Relaxed structures: Pt3In8Ga

Films of Pt3In8Ga with (111) faces were cut to different thicknesses. Each has the bulk's composition, and bare surfaces. The in-plane lattice was held at the bulk's, and all atoms relaxed.

The (111) surface of Pt3In8Ga (Pm-3m), 3.7 Å film, relaxed in r2SCAN:
12
Lattice="9.1181 0 0 -4.559 7.8965 0 0 0 14.8811" pbc="T T F"
In 0 0 6.549
In 4.559 0.078 6.632
In 2.347 3.909 6.632
In 6.771 3.909 6.632
Pt 2.28 1.316 7.441
Pt 6.839 1.316 7.441
Ga 0 5.264 7.441
Pt 4.559 5.264 7.441
In 0 2.554 8.249
In -2.347 6.619 8.249
In 2.347 6.619 8.249
In 4.559 2.632 8.332

The (111) surface of Pt3In8Ga (Pm-3m), 3.7 Å film, relaxed in PBEsol:
12
Lattice="9.0752 0 0 -4.5376 7.8593 0 0 0 14.8811" pbc="T T F"
In 0 0 6.559
In 4.538 0.078 6.63
In 2.336 3.891 6.63
In 6.739 3.891 6.63
Pt 2.269 1.31 7.441
Pt 6.806 1.31 7.441
Ga 0 5.24 7.441
Pt 4.538 5.24 7.441
In 0 2.542 8.251
In 4.538 2.62 8.322
In -2.336 6.588 8.251
In 2.336 6.588 8.251

The (111) surface of Pt3In8Ga (Pm-3m), 7.4 Å film, relaxed in r2SCAN:
24
Lattice="9.1181 0 0 -4.559 7.8965 0 0 0 18.5848" pbc="T T F"
In 4.559 0.192 6.491
In 2.446 3.852 6.491
In 6.672 3.852 6.491
In 0 0 6.672
Ga 0 5.264 6.917
Pt 2.287 1.321 7.515
Pt 6.831 1.321 7.515
Pt 4.559 5.255 7.515
In 0 2.662 8.324
In -2.254 6.566 8.324
In 2.254 6.566 8.324
In 4.559 2.632 8.556
In 0 5.264 10.029
In 2.305 1.331 10.26
In 6.813 1.331 10.26
In 4.559 5.235 10.26
Pt 0 2.641 11.07
Pt -2.272 6.576 11.07
Pt 2.272 6.576 11.07
Ga 4.559 2.632 11.667
In 0 0 11.913
In -2.113 4.044 12.094
In 2.113 4.044 12.094
In 0 7.705 12.094

The (111) surface of Pt3In8Ga (Pm-3m), 7.4 Å film, relaxed in PBEsol:
24
Lattice="9.0752 0 0 -4.5376 7.8593 0 0 0 18.5848" pbc="T T F"
In 4.538 0.199 6.514
In 2.441 3.83 6.514
In 6.634 3.83 6.514
In 0 0 6.703
Ga 0 5.24 6.878
Pt 2.276 1.314 7.525
Pt 6.8 1.314 7.525
Pt 4.538 5.232 7.525
In 0 2.658 8.327
In -2.236 6.53 8.327
In 2.236 6.53 8.327
In 4.538 2.62 8.575
In 0 5.24 10.01
In 2.302 1.329 10.258
In 6.774 1.329 10.258
In 4.538 5.202 10.258
Pt 0 2.628 11.06
Pt -2.262 6.546 11.06
Pt 2.262 6.546 11.06
Ga 4.538 2.62 11.707
In 0 0 11.881
In -2.097 4.029 12.071
In 2.097 4.029 12.071
In 0 7.661 12.071

The (111) surface of Pt3In8Ga (Pm-3m), 11.1 Å film, relaxed in r2SCAN:
36
Lattice="9.1181 0 0 -4.559 7.8965 0 0 0 22.2885" pbc="T T F"
In 4.559 0.168 6.427
In 2.425 3.864 6.427
In 6.693 3.864 6.427
In 0 0 6.666
Ga 0 5.264 7.039
Pt 2.277 1.315 7.482
Pt 6.841 1.315 7.482
Pt 4.559 5.267 7.482
In 0 2.673 8.327
In -2.244 6.56 8.327
In 2.244 6.56 8.327
In 4.559 2.632 8.358
In 0 5.264 10.144
In 2.216 1.279 10.211
In 6.902 1.279 10.211
In 4.559 5.338 10.211
Pt 0 2.632 11.144
Ga 4.559 2.632 11.144
Pt -2.28 6.58 11.144
Pt 2.28 6.58 11.144
In 0 0 12.144
In -2.216 3.985 12.077
In 2.216 3.985 12.077
In 0 7.823 12.077
In 4.559 2.632 13.93
In 0 2.591 13.962
In -2.315 6.601 13.962
In 2.315 6.601 13.962
Pt -2.277 3.95 14.806
Pt 2.277 3.95 14.806
Pt 0 7.894 14.806
Ga 0 0 15.25
In 0 5.264 15.623
In 2.425 1.4 15.861
In 6.693 1.4 15.861
In 4.559 5.096 15.861

The (111) surface of Pt3In8Ga (Pm-3m), 11.1 Å film, relaxed in PBEsol:
36
Lattice="9.0752 0 0 -4.5376 7.8593 0 0 0 22.2885" pbc="T T F"
In 4.538 0.171 6.457
In 2.417 3.844 6.457
In 6.659 3.844 6.457
In 0 0 6.7
Ga 0 5.24 7.01
Pt 2.266 1.308 7.495
Pt 6.809 1.308 7.495
Pt 4.538 5.243 7.495
In 0 2.667 8.34
In -2.228 6.526 8.34
In 2.228 6.526 8.34
In 4.538 2.62 8.375
In 0 5.24 10.141
In 2.204 1.272 10.215
In 6.872 1.272 10.215
In 4.538 5.315 10.215
Pt 0 2.62 11.144
Ga 4.538 2.62 11.144
Pt -2.269 6.549 11.144
Pt 2.269 6.549 11.144
In 0 0 12.148
In -2.204 3.967 12.074
In 2.204 3.967 12.074
In 0 7.784 12.074
In 0 2.572 13.949
In 4.538 2.62 13.914
In -2.31 6.573 13.949
In 2.31 6.573 13.949
Pt -2.266 3.931 14.794
Pt 2.266 3.931 14.794
Pt 0 7.856 14.794
Ga 0 0 15.279
In 0 5.24 15.589
In 2.417 1.395 15.831
In 6.659 1.395 15.831
In 4.538 5.069 15.831
